Relaxed structures from a DFT study of these cases:
- the reaction OH* + Hhfac → hfac* + H2O (Hhfac = hexafluoroacetylacetone (enol)) on amorphous HfO2 with 6.7 OH per nm²
- hexafluoroacetylacetone (enol) adsorbed on amorphous HfO2 with 6.7 OH per nm²
- the reaction Hhfac → hfac* + H* (by O-H scission; Hhfac = hexafluoroacetylacetone (enol)) on amorphous HfO2 with 6.7 OH per nm²

They can include metastable forms and reference structures, such as a clean host or a free molecule. Learned potentials proposed many of the starting structures, and made any amorphous part.

A slab (C5F6H16Hf28O65), relaxed in r2SCAN+rVV10 with the first 49 atoms held:
120
Lattice="11.0452 0 0 -0.3012 10.8186 0 0 0 35" pbc="T T F"
H 3.936 6.808 6
O 4.146 7.474 6.655
H 0.503 1.544 7.021
H 2.618 3.776 7.006
O 1.034 0.885 7.479
O 1.971 3.436 7.627
H 6.892 8.544 7.691
O 1.544 9.102 7.87
O 9.528 8.735 8.066
Hf 3.057 7.979 8.209
H 4.377 10.627 8.22
O 2.018 6.307 8.3
O 4.565 9.685 8.312
O 6.901 8.256 8.61
Hf -0.088 9.996 8.558
O 10.165 4.413 8.75
Hf 2.333 1.742 8.914
O 4.261 1.958 8.916
Hf 1.026 4.792 8.981
H 6.879 6.044 8.958
O 9.872 0.572 9.287
O 6.962 5.309 9.578
O 7.57 2.533 9.751
Hf 8.725 8.243 9.782
O 1.72 0.124 9.932
Hf 5.617 9.168 10.042
O 1.548 3.061 10.13
Hf 8.717 4.309 10.109
O 3.958 7.954 10.117
Hf 5.618 2.347 10.356
O 9.403 6.454 10.39
O 10.53 9.066 10.431
O 5.564 0.263 10.567
Hf 8.797 1.012 10.78
O 7.66 9.826 10.836
O 0.983 5.385 10.872
O 5.046 4.194 10.951
O 6.887 7.56 10.973
O 9.74 2.813 11.216
Hf 6.206 5.764 11.69
O 1.466 8.172 11.661
Hf 0.732 10.249 11.7
Hf -0.152 6.857 11.828
Hf 0.517 3.438 11.92
O 7.726 4.499 11.956
O 4.279 2.08 12.061
O 6.846 1.814 12.203
Hf 3.387 7.977 12.179
O 5.192 9.052 12.168
O 9.966 0.186 12.253
O 1.008 1.499 12.349
O 4.189 6.143 12.37
O 10.279 5.056 12.613
O 2.787 10.174 12.584
Hf 5.181 0.314 12.664
Hf 7.389 8.708 12.748
Hf 4.031 3.941 12.799
O 9.416 8.124 12.778
O 2.053 4.094 13.144
O 6.84 6.866 13.447
O 6.706 10.461 13.534
Hf 7.422 3.167 13.623
O 5.771 4.355 13.638
O 0.445 9.901 13.715
O 0.393 6.873 13.935
Hf 10.748 1.073 13.977
O -0.071 3.161 14.185
O 8.822 1.775 14.335
O 3.04 8.059 14.276
O 4.458 0.053 14.57
O 3.801 2.745 14.597
Hf 10.197 5.161 14.6
Hf 10.14 8.614 14.722
Hf 2.222 10.108 14.758
O 8.242 4.734 14.851
O 7.968 8.78 14.857
O 6.444 1.882 15.012
H 4.639 7.964 15.048
O 1.523 1.212 15.059
Hf 1.85 3.33 15.053
H 5.703 5.029 15.098
Hf 7.873 0.194 15.213
O 3.174 5.142 15.306
O 9.622 10.541 15.322
Hf 1.881 6.817 15.412
Hf 7.387 6.779 15.394
O 5.478 8.133 15.532
O 9.45 6.859 15.593
O 0.744 5.005 15.847
H 5.425 9.052 15.843
Hf 4.654 1.568 15.938
O 0.987 8.625 15.868
O 5.818 5.507 15.983
O 3.308 0.004 16.7
O 5.958 10.813 16.71
O 2.905 2.983 16.931
H 6.322 3.339 17.046
Hf 4.112 4.876 17.047
O 3.15 6.845 17.135
O 5.388 3.156 17.193
H 2.602 0.216 17.32
H 8.1 9.164 17.336
O 7.4 7.53 17.433
O 7.968 10.14 17.399
H 2.569 2.965 17.838
C 6.624 10.36 17.841
H 3.031 7.385 17.919
F 7.665 1.754 18.269
C 6.503 7.916 18.312
C 6.053 9.164 18.532
F 5.857 5.638 18.608
C 7.046 0.705 18.849
O 3.286 4.643 18.846
F 5.832 1.106 19.252
C 6.076 6.83 19.273
H 5.318 9.343 19.303
H 3.41 5.052 19.7
F 7.752 0.368 19.93
F 4.943 7.101 19.937
F 7.023 6.556 20.167

A slab (C5F6H16Hf28O65), relaxed in r2SCAN+rVV10 with the first 49 atoms held:
120
Lattice="11.0452 0 0 -0.3012 10.8186 0 0 0 35" pbc="T T F"
H 3.936 6.808 6
O 4.146 7.474 6.655
H 0.503 1.544 7.021
H 2.618 3.776 7.006
O 1.034 0.885 7.479
O 1.971 3.436 7.627
H 6.892 8.544 7.691
O 1.544 9.102 7.87
O 9.528 8.735 8.066
Hf 3.057 7.979 8.209
H 4.377 10.627 8.22
O 2.018 6.307 8.3
O 4.565 9.685 8.312
O 6.901 8.256 8.61
Hf -0.088 9.996 8.558
O 10.165 4.413 8.75
Hf 2.333 1.742 8.914
O 4.261 1.958 8.916
Hf 1.026 4.792 8.981
H 6.879 6.044 8.958
O 9.872 0.572 9.287
O 6.962 5.309 9.578
O 7.57 2.533 9.751
Hf 8.725 8.243 9.782
O 1.72 0.124 9.932
Hf 5.617 9.168 10.042
O 1.548 3.061 10.13
Hf 8.717 4.309 10.109
O 3.958 7.954 10.117
Hf 5.618 2.347 10.356
O 9.403 6.454 10.39
O 10.53 9.066 10.431
O 5.564 0.263 10.567
Hf 8.797 1.012 10.78
O 7.66 9.826 10.836
O 0.983 5.385 10.872
O 5.046 4.194 10.951
O 6.887 7.56 10.973
O 9.74 2.813 11.216
Hf 6.206 5.764 11.69
O 1.466 8.172 11.661
Hf 0.732 10.249 11.7
Hf -0.152 6.857 11.828
Hf 0.517 3.438 11.92
O 7.726 4.499 11.956
O 4.279 2.08 12.061
O 6.846 1.814 12.203
Hf 3.387 7.977 12.179
O 5.192 9.052 12.168
O 9.973 0.18 12.253
O 1.003 1.491 12.347
O 4.185 6.13 12.349
Hf 5.166 0.3 12.634
O 10.279 5.042 12.577
O 2.794 10.19 12.558
Hf 4.031 3.959 12.803
O 9.408 8.13 12.798
Hf 7.384 8.679 12.764
O 2.069 4.001 13.151
O 6.814 6.855 13.486
O 6.706 10.457 13.504
Hf 7.481 3.157 13.587
O 5.796 4.316 13.59
O 0.451 9.924 13.731
O 0.411 6.859 13.891
Hf 10.774 1.075 13.983
O -0.067 3.159 14.18
O 8.846 1.751 14.276
O 2.995 8.133 14.258
O 4.459 0.119 14.534
Hf 10.24 5.142 14.556
Hf 10.143 8.64 14.747
O 8.282 4.734 14.764
H 5.736 5.002 14.84
Hf 2.253 10.102 14.755
O 3.864 2.841 14.891
O 7.906 8.741 14.906
O 6.532 1.92 15.046
O 1.538 1.248 15.084
Hf 1.861 3.336 15.106
O 3.214 5.285 15.092
Hf 7.877 0.172 15.163
Hf 7.489 6.663 15.421
Hf 1.875 6.832 15.372
O 9.591 10.542 15.363
O 9.519 6.849 15.533
O 0.76 5.023 15.813
O 5.818 5.456 15.768
O 0.957 8.644 15.864
Hf 4.843 1.472 15.981
O 6.456 0.056 16.711
O 3.085 10.805 16.696
Hf 4.186 4.91 16.832
O 6.387 7.825 17.01
H 5.926 9.997 17.048
O 2.581 3.476 17.155
F 9.584 3.503 17.161
O 2.829 6.539 17.244
H 2.746 0.102 17.406
O 5.21 3.082 17.399
O 8.036 5.751 17.479
H 7.181 8.099 17.539
H 6.151 3.22 17.56
H 5.865 7.187 17.587
H 1.882 3.763 17.755
O 8.752 8.581 17.913
H 2.924 7.082 18.03
C 9.134 5.643 18.091
C 9.532 4.176 18.333
F -0.174 10.118 18.329
O 5.061 5.944 18.369
C 9.74 8.015 18.403
C 9.991 6.632 18.545
H 5.825 5.532 18.785
F 10.723 4.014 18.934
H -0.133 6.331 19.021
F 1.002 8.432 19.018
C -0.236 8.967 18.996
F 8.608 3.559 19.091
F 10.482 9.249 20.274

A slab (C5F6H16Hf28O65), relaxed in r2SCAN+rVV10 with the first 49 atoms held:
120
Lattice="11.0452 0 0 -0.3012 10.8186 0 0 0 35" pbc="T T F"
H 3.936 6.808 6
O 4.146 7.474 6.655
H 0.503 1.544 7.021
H 2.618 3.776 7.006
O 1.034 0.885 7.479
O 1.971 3.436 7.627
H 6.892 8.544 7.691
O 1.544 9.102 7.87
O 9.528 8.735 8.066
Hf 3.057 7.979 8.209
H 4.377 10.627 8.22
O 2.018 6.307 8.3
O 4.565 9.685 8.312
O 6.901 8.256 8.61
Hf -0.088 9.996 8.558
O 10.165 4.413 8.75
Hf 2.333 1.742 8.914
O 4.261 1.958 8.916
Hf 1.026 4.792 8.981
H 6.879 6.044 8.958
O 9.872 0.572 9.287
O 6.962 5.309 9.578
O 7.57 2.533 9.751
Hf 8.725 8.243 9.782
O 1.72 0.124 9.932
Hf 5.617 9.168 10.042
O 1.548 3.061 10.13
Hf 8.717 4.309 10.109
O 3.958 7.954 10.117
Hf 5.618 2.347 10.356
O 9.403 6.454 10.39
O 10.53 9.066 10.431
O 5.564 0.263 10.567
Hf 8.797 1.012 10.78
O 7.66 9.826 10.836
O 0.983 5.385 10.872
O 5.046 4.194 10.951
O 6.887 7.56 10.973
O 9.74 2.813 11.216
Hf 6.206 5.764 11.69
O 1.466 8.172 11.661
Hf 0.732 10.249 11.7
Hf -0.152 6.857 11.828
Hf 0.517 3.438 11.92
O 7.726 4.499 11.956
O 4.279 2.08 12.061
O 6.846 1.814 12.203
Hf 3.387 7.977 12.179
O 5.192 9.052 12.168
O 9.93 0.153 12.277
O 0.968 1.473 12.327
O 4.179 6.112 12.336
O 2.768 10.156 12.533
Hf 5.193 0.307 12.649
O 10.294 5.037 12.582
Hf 4.023 3.996 12.774
O 9.4 8.072 12.782
Hf 7.387 8.753 12.772
O 2.08 3.869 13.156
O 6.74 6.936 13.49
Hf 7.46 3.096 13.641
O 5.776 4.243 13.606
O 6.662 10.465 13.602
O 0.405 9.907 13.724
Hf 10.787 1.08 13.948
O 0.37 6.863 13.918
O 10.947 3.148 14.187
O 3.003 8.096 14.241
O 8.85 1.666 14.288
O 4.356 0.188 14.481
Hf 10.201 5.131 14.563
Hf 10.179 8.509 14.731
Hf 2.229 10.056 14.728
O 8.261 4.681 14.784
H 5.77 4.869 14.915
O 8.044 8.847 14.855
O 3.195 5.194 15.01
O 1.523 1.228 15.056
O 6.514 1.854 15.107
Hf 1.845 3.312 15.155
Hf 7.899 0.184 15.326
O 3.867 2.852 15.265
Hf 7.39 6.679 15.375
Hf 1.93 6.773 15.385
O 9.432 6.801 15.615
O 9.756 10.507 15.574
O 0.725 5.034 15.796
O 5.852 5.313 15.834
O 0.964 8.581 15.84
Hf 4.854 1.282 16.087
H 10.233 10.745 16.429
O 3.041 10.624 16.644
O 6.029 10.588 16.641
Hf 4.169 4.641 16.809
O 6.56 7.696 16.883
H 5.938 9.639 16.863
O 8.653 1.286 17.165
O 2.31 3.568 17.231
O 2.936 6.433 17.175
F 7.579 3.779 17.401
H 2.398 10.653 17.363
H 6 7.196 17.497
O 4.917 2.751 17.603
H 1.635 4.127 17.634
O 0.43 0.17 17.722
C 9.142 2.092 17.995
H 3.106 6.88 18.008
H 5.391 2.737 18.437
C 8.193 3.221 18.442
C 0.332 1.111 18.518
O 4.895 5.488 18.483
C 10.373 2.093 18.633
F 8.788 4.204 19.131
H 5.581 5.135 19.052
F 2.59 0.674 19.204
F 7.229 2.707 19.258
H 10.54 2.869 19.363
C 1.42 1.184 19.621
F 1.656 2.428 20.057
F 1.02 0.452 20.676

A slab (C5F6H16Hf28O65), relaxed in r2SCAN+rVV10 with the first 49 atoms held:
120
Lattice="11.0452 0 0 -0.3012 10.8186 0 0 0 35" pbc="T T F"
H 3.936 6.808 6
O 4.146 7.474 6.655
H 0.503 1.544 7.021
H 2.618 3.776 7.006
O 1.034 0.885 7.479
O 1.971 3.436 7.627
H 6.892 8.544 7.691
O 1.544 9.102 7.87
O 9.528 8.735 8.066
Hf 3.057 7.979 8.209
H 4.377 10.627 8.22
O 2.018 6.307 8.3
O 4.565 9.685 8.312
O 6.901 8.256 8.61
Hf -0.088 9.996 8.558
O 10.165 4.413 8.75
Hf 2.333 1.742 8.914
O 4.261 1.958 8.916
Hf 1.026 4.792 8.981
H 6.879 6.044 8.958
O 9.872 0.572 9.287
O 6.962 5.309 9.578
O 7.57 2.533 9.751
Hf 8.725 8.243 9.782
O 1.72 0.124 9.932
Hf 5.617 9.168 10.042
O 1.548 3.061 10.13
Hf 8.717 4.309 10.109
O 3.958 7.954 10.117
Hf 5.618 2.347 10.356
O 9.403 6.454 10.39
O 10.53 9.066 10.431
O 5.564 0.263 10.567
Hf 8.797 1.012 10.78
O 7.66 9.826 10.836
O 0.983 5.385 10.872
O 5.046 4.194 10.951
O 6.887 7.56 10.973
O 9.74 2.813 11.216
Hf 6.206 5.764 11.69
O 1.466 8.172 11.661
Hf 0.732 10.249 11.7
Hf -0.152 6.857 11.828
Hf 0.517 3.438 11.92
O 7.726 4.499 11.956
O 4.279 2.08 12.061
O 6.846 1.814 12.203
Hf 3.387 7.977 12.179
O 5.192 9.052 12.168
O 9.973 0.16 12.243
O 0.989 1.482 12.339
O 4.173 6.113 12.331
O 2.798 10.167 12.546
Hf 5.17 0.3 12.64
O 10.295 5.036 12.589
Hf 4.023 4 12.767
O 9.402 8.093 12.793
Hf 7.375 8.714 12.762
O 2.083 3.878 13.169
O 6.734 6.893 13.476
O 6.682 10.466 13.536
Hf 7.477 3.119 13.604
O 5.77 4.248 13.605
O 0.454 9.9 13.722
O 0.394 6.861 13.918
Hf 10.782 1.063 13.972
O 8.851 1.713 14.225
O -0.082 3.154 14.235
O 3.011 8.109 14.251
O 4.398 0.184 14.516
Hf 10.222 5.15 14.572
Hf 10.152 8.59 14.743
O 8.283 4.679 14.797
Hf 2.242 10.081 14.751
H 5.807 4.848 14.924
O 7.947 8.768 14.858
O 3.191 5.21 15.026
O 1.553 1.231 15.08
O 6.559 1.889 15.117
Hf 7.928 0.151 15.215
Hf 1.855 3.321 15.165
O 3.896 2.869 15.291
Hf 7.415 6.693 15.382
Hf 1.918 6.804 15.385
O 9.651 10.518 15.36
O 9.452 6.83 15.603
O 0.725 5.038 15.843
O 5.894 5.281 15.85
O 0.979 8.613 15.863
Hf 4.918 1.316 16.083
O 6.125 10.624 16.653
O 3.089 10.673 16.701
Hf 4.184 4.669 16.793
O 6.607 7.642 16.948
H 6.022 9.685 16.896
O 8.663 1.547 17.076
H 8.296 3.373 17.076
O 2.941 6.439 17.187
O 2.349 3.577 17.259
H 2.475 10.711 17.44
H 6.025 7.131 17.532
O 5.046 2.795 17.616
H 1.701 4.185 17.633
O 8.611 4.17 17.568
C 9.595 1.49 17.888
H 3.145 6.9 18.004
F 9.025 9.941 18
F 0.016 10.717 17.969
C 9.661 3.872 18.289
F 10.099 6.195 18.343
C 10.112 0.12 18.384
C 10.204 2.634 18.472
O 4.916 5.515 18.488
H 5.194 2.772 18.563
H 5.704 5.189 18.927
C 10.192 5.081 19.049
H 0.013 2.522 19.122
F 0.43 4.896 19.398
F 10.132 0.133 19.734
F 9.478 5.234 20.179

A slab (C5F6H16Hf28O65), relaxed in r2SCAN+rVV10 with the first 49 atoms held:
120
Lattice="11.0452 0 0 -0.3012 10.8186 0 0 0 35" pbc="T T F"
H 3.936 6.808 6
O 4.146 7.474 6.655
H 0.503 1.544 7.021
H 2.618 3.776 7.006
O 1.034 0.885 7.479
O 1.971 3.436 7.627
H 6.892 8.544 7.691
O 1.544 9.102 7.87
O 9.528 8.735 8.066
Hf 3.057 7.979 8.209
H 4.377 10.627 8.22
O 2.018 6.307 8.3
O 4.565 9.685 8.312
O 6.901 8.256 8.61
Hf -0.088 9.996 8.558
O 10.165 4.413 8.75
Hf 2.333 1.742 8.914
O 4.261 1.958 8.916
Hf 1.026 4.792 8.981
H 6.879 6.044 8.958
O 9.872 0.572 9.287
O 6.962 5.309 9.578
O 7.57 2.533 9.751
Hf 8.725 8.243 9.782
O 1.72 0.124 9.932
Hf 5.617 9.168 10.042
O 1.548 3.061 10.13
Hf 8.717 4.309 10.109
O 3.958 7.954 10.117
Hf 5.618 2.347 10.356
O 9.403 6.454 10.39
O 10.53 9.066 10.431
O 5.564 0.263 10.567
Hf 8.797 1.012 10.78
O 7.66 9.826 10.836
O 0.983 5.385 10.872
O 5.046 4.194 10.951
O 6.887 7.56 10.973
O 9.74 2.813 11.216
Hf 6.206 5.764 11.69
O 1.466 8.172 11.661
Hf 0.732 10.249 11.7
Hf -0.152 6.857 11.828
Hf 0.517 3.438 11.92
O 7.726 4.499 11.956
O 4.279 2.08 12.061
O 6.846 1.814 12.203
Hf 3.387 7.977 12.179
O 5.192 9.052 12.168
O 9.966 0.152 12.251
O 0.979 1.472 12.32
O 4.168 6.116 12.332
O 2.805 10.186 12.539
Hf 5.186 0.316 12.628
O 10.301 5.048 12.6
Hf 7.352 8.704 12.748
Hf 4.026 3.999 12.767
O 9.382 8.089 12.765
O 2.09 3.868 13.168
O 6.721 6.882 13.473
O 6.692 10.467 13.512
Hf 7.473 3.116 13.633
O 5.767 4.236 13.614
O 0.463 9.864 13.736
O 0.382 6.895 13.934
Hf 10.779 1.056 13.971
O 8.853 1.715 14.247
O -0.076 3.143 14.201
O 2.968 8.127 14.242
O 4.431 0.215 14.496
Hf 10.217 5.141 14.583
Hf 10.078 8.579 14.69
Hf 2.293 10.154 14.712
O 8.275 4.683 14.807
O 7.932 8.755 14.824
H 5.783 4.84 14.947
O 1.589 1.217 15.004
O 3.244 5.192 14.992
O 6.57 1.865 15.132
Hf 7.909 0.141 15.187
Hf 1.865 3.289 15.169
O 3.897 2.848 15.328
Hf 1.985 6.701 15.329
O 9.63 10.503 15.338
Hf 7.394 6.674 15.383
O 9.438 6.835 15.591
O 0.761 5.024 15.784
O 5.876 5.283 15.863
O 0.968 8.615 15.937
Hf 4.923 1.305 16.129
O 6.129 10.6 16.635
O 3.083 10.692 16.665
Hf 4.195 4.654 16.854
O 6.573 7.684 16.898
H 0.84 8.638 16.936
H 6.041 9.658 16.888
F 10.576 2.122 17.093
O 2.954 6.466 17.137
O 2.357 3.586 17.238
H 2.373 10.79 17.324
F 8.688 1.102 17.429
H 6.035 7.202 17.543
O 5.06 2.795 17.63
H 1.668 4.085 17.692
O 0.926 0.015 17.871
C 9.975 1.255 17.921
H 2.914 6.884 18.002
C 10.454 10.734 18.044
O 0.377 7.977 18.343
C 9.688 9.611 18.421
H 5.508 2.806 18.478
O 4.896 5.497 18.518
F 9.217 6.21 18.465
C 10.265 8.352 18.628
H 8.635 9.741 18.628
F 9.835 1.857 19.102
H 5.581 5.215 19.126
C 9.393 7.264 19.293
F 8.172 7.687 19.655
F 10.003 6.8 20.394

A slab (C5F6H16Hf28O65), relaxed in r2SCAN+rVV10 with the first 49 atoms held:
120
Lattice="11.0452 0 0 -0.3012 10.8186 0 0 0 35" pbc="T T F"
H 3.936 6.808 6
O 4.146 7.474 6.655
H 0.503 1.544 7.021
H 2.618 3.776 7.006
O 1.034 0.885 7.479
O 1.971 3.436 7.627
H 6.892 8.544 7.691
O 1.544 9.102 7.87
O 9.528 8.735 8.066
Hf 3.057 7.979 8.209
H 4.377 10.627 8.22
O 2.018 6.307 8.3
O 4.565 9.685 8.312
O 6.901 8.256 8.61
Hf -0.088 9.996 8.558
O 10.165 4.413 8.75
Hf 2.333 1.742 8.914
O 4.261 1.958 8.916
Hf 1.026 4.792 8.981
H 6.879 6.044 8.958
O 9.872 0.572 9.287
O 6.962 5.309 9.578
O 7.57 2.533 9.751
Hf 8.725 8.243 9.782
O 1.72 0.124 9.932
Hf 5.617 9.168 10.042
O 1.548 3.061 10.13
Hf 8.717 4.309 10.109
O 3.958 7.954 10.117
Hf 5.618 2.347 10.356
O 9.403 6.454 10.39
O 10.53 9.066 10.431
O 5.564 0.263 10.567
Hf 8.797 1.012 10.78
O 7.66 9.826 10.836
O 0.983 5.385 10.872
O 5.046 4.194 10.951
O 6.887 7.56 10.973
O 9.74 2.813 11.216
Hf 6.206 5.764 11.69
O 1.466 8.172 11.661
Hf 0.732 10.249 11.7
Hf -0.152 6.857 11.828
Hf 0.517 3.438 11.92
O 7.726 4.499 11.956
O 4.279 2.08 12.061
O 6.846 1.814 12.203
Hf 3.387 7.977 12.179
O 5.192 9.052 12.168
O 9.966 0.152 12.251
O 0.979 1.472 12.321
O 4.168 6.116 12.333
O 2.805 10.186 12.54
Hf 5.187 0.316 12.628
O 10.302 5.048 12.6
Hf 7.352 8.704 12.748
Hf 4.026 4 12.767
O 9.382 8.089 12.766
O 2.09 3.868 13.169
O 6.721 6.882 13.473
O 6.693 10.467 13.511
Hf 7.474 3.116 13.633
O 5.767 4.236 13.614
O 0.463 9.864 13.736
O 0.382 6.895 13.934
Hf 10.78 1.055 13.971
O 8.853 1.714 14.247
O -0.076 3.143 14.2
O 2.969 8.127 14.242
O 4.432 0.214 14.496
Hf 10.217 5.141 14.583
Hf 10.078 8.579 14.691
Hf 2.294 10.153 14.712
O 8.275 4.683 14.808
O 7.932 8.756 14.824
H 5.783 4.84 14.947
O 1.589 1.217 15.004
O 3.244 5.192 14.993
O 6.57 1.865 15.13
Hf 7.909 0.142 15.187
Hf 1.865 3.289 15.169
O 3.896 2.849 15.328
Hf 1.985 6.701 15.329
O 9.631 10.503 15.34
Hf 7.394 6.674 15.383
O 9.439 6.835 15.593
O 0.761 5.024 15.784
O 5.875 5.284 15.862
O 0.968 8.616 15.938
Hf 4.922 1.305 16.128
O 6.13 10.601 16.636
O 3.084 10.691 16.665
Hf 4.195 4.654 16.853
O 6.577 7.682 16.901
H 0.844 8.641 16.937
H 6.042 9.66 16.89
F 10.57 2.13 17.09
O 2.953 6.466 17.137
O 2.357 3.586 17.238
H 2.375 10.79 17.325
F 8.687 1.104 17.43
H 6.036 7.199 17.544
O 5.061 2.796 17.63
H 1.668 4.085 17.691
O 0.928 0.031 17.87
C 9.973 1.263 17.92
H 2.914 6.886 18.002
C 10.457 10.745 18.045
O 0.392 7.994 18.349
C 9.696 9.621 18.426
H 5.511 2.807 18.476
O 4.896 5.498 18.518
F 9.246 6.216 18.48
C 10.279 8.364 18.636
H 8.643 9.747 18.633
F 9.832 1.867 19.1
H 5.58 5.214 19.126
C 9.412 7.274 19.303
F 8.187 7.691 19.661
F 10.023 6.819 20.408

A slab (C5F6H16Hf28O65), relaxed in r2SCAN+rVV10 with the first 49 atoms held:
120
Lattice="11.0452 0 0 -0.3012 10.8186 0 0 0 35" pbc="T T F"
H 3.936 6.808 6
O 4.146 7.474 6.655
H 0.503 1.544 7.021
H 2.618 3.776 7.006
O 1.034 0.885 7.479
O 1.971 3.436 7.627
H 6.892 8.544 7.691
O 1.544 9.102 7.87
O 9.528 8.735 8.066
Hf 3.057 7.979 8.209
H 4.377 10.627 8.22
O 2.018 6.307 8.3
O 4.565 9.685 8.312
O 6.901 8.256 8.61
Hf -0.088 9.996 8.558
O 10.165 4.413 8.75
Hf 2.333 1.742 8.914
O 4.261 1.958 8.916
Hf 1.026 4.792 8.981
H 6.879 6.044 8.958
O 9.872 0.572 9.287
O 6.962 5.309 9.578
O 7.57 2.533 9.751
Hf 8.725 8.243 9.782
O 1.72 0.124 9.932
Hf 5.617 9.168 10.042
O 1.548 3.061 10.13
Hf 8.717 4.309 10.109
O 3.958 7.954 10.117
Hf 5.618 2.347 10.356
O 9.403 6.454 10.39
O 10.53 9.066 10.431
O 5.564 0.263 10.567
Hf 8.797 1.012 10.78
O 7.66 9.826 10.836
O 0.983 5.385 10.872
O 5.046 4.194 10.951
O 6.887 7.56 10.973
O 9.74 2.813 11.216
Hf 6.206 5.764 11.69
O 1.466 8.172 11.661
Hf 0.732 10.249 11.7
Hf -0.152 6.857 11.828
Hf 0.517 3.438 11.92
O 7.726 4.499 11.956
O 4.279 2.08 12.061
O 6.846 1.814 12.203
Hf 3.387 7.977 12.179
O 5.192 9.052 12.168
O 9.963 0.18 12.248
O 0.999 1.492 12.337
O 4.193 6.127 12.366
Hf 5.177 0.299 12.646
O 10.272 5.048 12.584
O 2.793 10.176 12.558
Hf 4.044 3.961 12.82
O 9.406 8.122 12.764
Hf 7.385 8.698 12.752
O 2.076 4.005 13.146
O 6.809 6.859 13.46
O 6.705 10.454 13.531
Hf 7.456 3.145 13.614
O 5.783 4.287 13.671
O 0.451 9.909 13.706
O 0.382 6.879 13.897
Hf 10.761 1.075 13.966
O -0.085 3.165 14.176
O 8.836 1.747 14.318
O 3.055 8.095 14.273
O 4.465 0.02 14.55
Hf 10.181 5.161 14.563
Hf 10.142 8.606 14.703
O 8.236 4.727 14.827
Hf 2.216 10.098 14.762
O 3.83 2.801 14.922
O 7.953 8.765 14.853
O 1.526 1.237 15.057
O 6.51 1.841 15.057
Hf 1.829 3.338 15.095
H 5.786 4.88 15.138
O 3.198 5.248 15.14
H 4.669 7.929 15.09
Hf 7.907 0.148 15.211
O 9.639 10.525 15.307
Hf 7.383 6.721 15.409
Hf 1.869 6.801 15.367
O 9.445 6.849 15.547
O 5.45 7.994 15.685
O 0.709 5.044 15.8
O 0.978 8.64 15.834
Hf 4.799 1.427 15.966
O 5.866 5.35 16.033
H 5.471 8.914 16.007
O 5.985 10.644 16.745
O 3.002 10.811 16.689
Hf 4.087 4.821 16.965
O 2.371 3.508 17.163
O 2.858 6.612 17.206
H 8.247 9.181 17.282
H 2.637 0.201 17.351
O 4.964 2.898 17.444
O 7.575 7.504 17.396
O 8.064 10.145 17.373
H 1.654 3.949 17.633
C 6.724 10.267 17.87
H 2.817 7.124 18.015
F 7.584 1.735 18.174
H 5.302 2.91 18.343
C 6.879 7.851 18.447
C 6.325 9.061 18.669
C 7.122 0.655 18.831
O 4.422 5.18 18.845
F 7.123 5.601 19.191
F 5.902 0.967 19.319
H 4.361 5.787 19.58
C 6.987 6.86 19.599
H 5.8 9.236 19.597
F 7.928 0.426 19.863
F 8.089 7.156 20.323
F 5.94 6.932 20.454

A slab (C5F6H16Hf28O65), relaxed in r2SCAN+rVV10 with the first 49 atoms held:
120
Lattice="11.0452 0 0 -0.3012 10.8186 0 0 0 35" pbc="T T F"
H 3.936 6.808 6
O 4.146 7.474 6.655
H 0.503 1.544 7.021
H 2.618 3.776 7.006
O 1.034 0.885 7.479
O 1.971 3.436 7.627
H 6.892 8.544 7.691
O 1.544 9.102 7.87
O 9.528 8.735 8.066
Hf 3.057 7.979 8.209
H 4.377 10.627 8.22
O 2.018 6.307 8.3
O 4.565 9.685 8.312
O 6.901 8.256 8.61
Hf -0.088 9.996 8.558
O 10.165 4.413 8.75
Hf 2.333 1.742 8.914
O 4.261 1.958 8.916
Hf 1.026 4.792 8.981
H 6.879 6.044 8.958
O 9.872 0.572 9.287
O 6.962 5.309 9.578
O 7.57 2.533 9.751
Hf 8.725 8.243 9.782
O 1.72 0.124 9.932
Hf 5.617 9.168 10.042
O 1.548 3.061 10.13
Hf 8.717 4.309 10.109
O 3.958 7.954 10.117
Hf 5.618 2.347 10.356
O 9.403 6.454 10.39
O 10.53 9.066 10.431
O 5.564 0.263 10.567
Hf 8.797 1.012 10.78
O 7.66 9.826 10.836
O 0.983 5.385 10.872
O 5.046 4.194 10.951
O 6.887 7.56 10.973
O 9.74 2.813 11.216
Hf 6.206 5.764 11.69
O 1.466 8.172 11.661
Hf 0.732 10.249 11.7
Hf -0.152 6.857 11.828
Hf 0.517 3.438 11.92
O 7.726 4.499 11.956
O 4.279 2.08 12.061
O 6.846 1.814 12.203
Hf 3.387 7.977 12.179
O 5.192 9.052 12.168
O 9.961 0.158 12.256
O 0.981 1.471 12.327
O 4.176 6.118 12.327
O 2.807 10.186 12.543
Hf 5.184 0.319 12.628
O 10.304 5.049 12.599
Hf 7.355 8.7 12.74
Hf 4.029 4.008 12.763
O 9.383 8.095 12.754
O 2.097 3.859 13.158
O 6.733 6.875 13.475
O 6.696 10.467 13.493
Hf 7.477 3.124 13.63
O 5.767 4.239 13.617
O 0.457 9.879 13.723
Hf 10.787 1.057 13.981
O 0.369 6.912 13.952
O -0.072 3.142 14.204
O 2.946 8.107 14.24
O 8.86 1.722 14.254
O 4.447 0.191 14.51
Hf 10.213 5.147 14.578
Hf 10.079 8.584 14.68
Hf 2.293 10.137 14.698
O 8.274 4.682 14.799
O 7.938 8.763 14.808
O 1.581 1.217 15.037
H 5.794 4.84 14.951
O 3.228 5.198 15.001
O 6.571 1.868 15.114
Hf 7.914 0.139 15.154
Hf 1.877 3.305 15.161
O 3.909 2.848 15.345
Hf 1.968 6.712 15.411
Hf 7.372 6.691 15.391
O 9.628 10.502 15.357
O 9.422 6.838 15.582
O 0.776 5.018 15.746
O 5.888 5.277 15.872
O 0.995 8.689 15.905
Hf 4.942 1.299 16.127
O 3.095 10.675 16.673
O 6.218 10.652 16.676
O 6.409 7.805 16.763
Hf 4.211 4.632 16.858
H 0.889 8.978 16.868
H 6.121 9.695 16.893
O 3.111 6.498 17.121
O 2.339 3.616 17.243
H 5.848 7.335 17.396
H 2.465 10.706 17.406
O 5.051 2.757 17.647
H 1.657 4.152 17.668
F 9.971 4.785 17.885
O 0.499 6.894 17.908
F 9.784 0.92 17.951
F 8.193 6.014 18.006
H 2.985 6.847 18.009
O 0.558 9.833 18.127
C 10.366 7.135 18.198
C 9.732 8.376 18.42
H 5.441 2.759 18.522
C 9.475 5.885 18.461
C 10.417 9.596 18.451
O 4.912 5.416 18.554
H 8.685 8.368 18.688
C 9.939 0.015 18.948
H 5.632 5.114 19.109
F 8.407 10.552 19.405
F 9.379 5.645 19.778
F 10.611 0.625 19.931
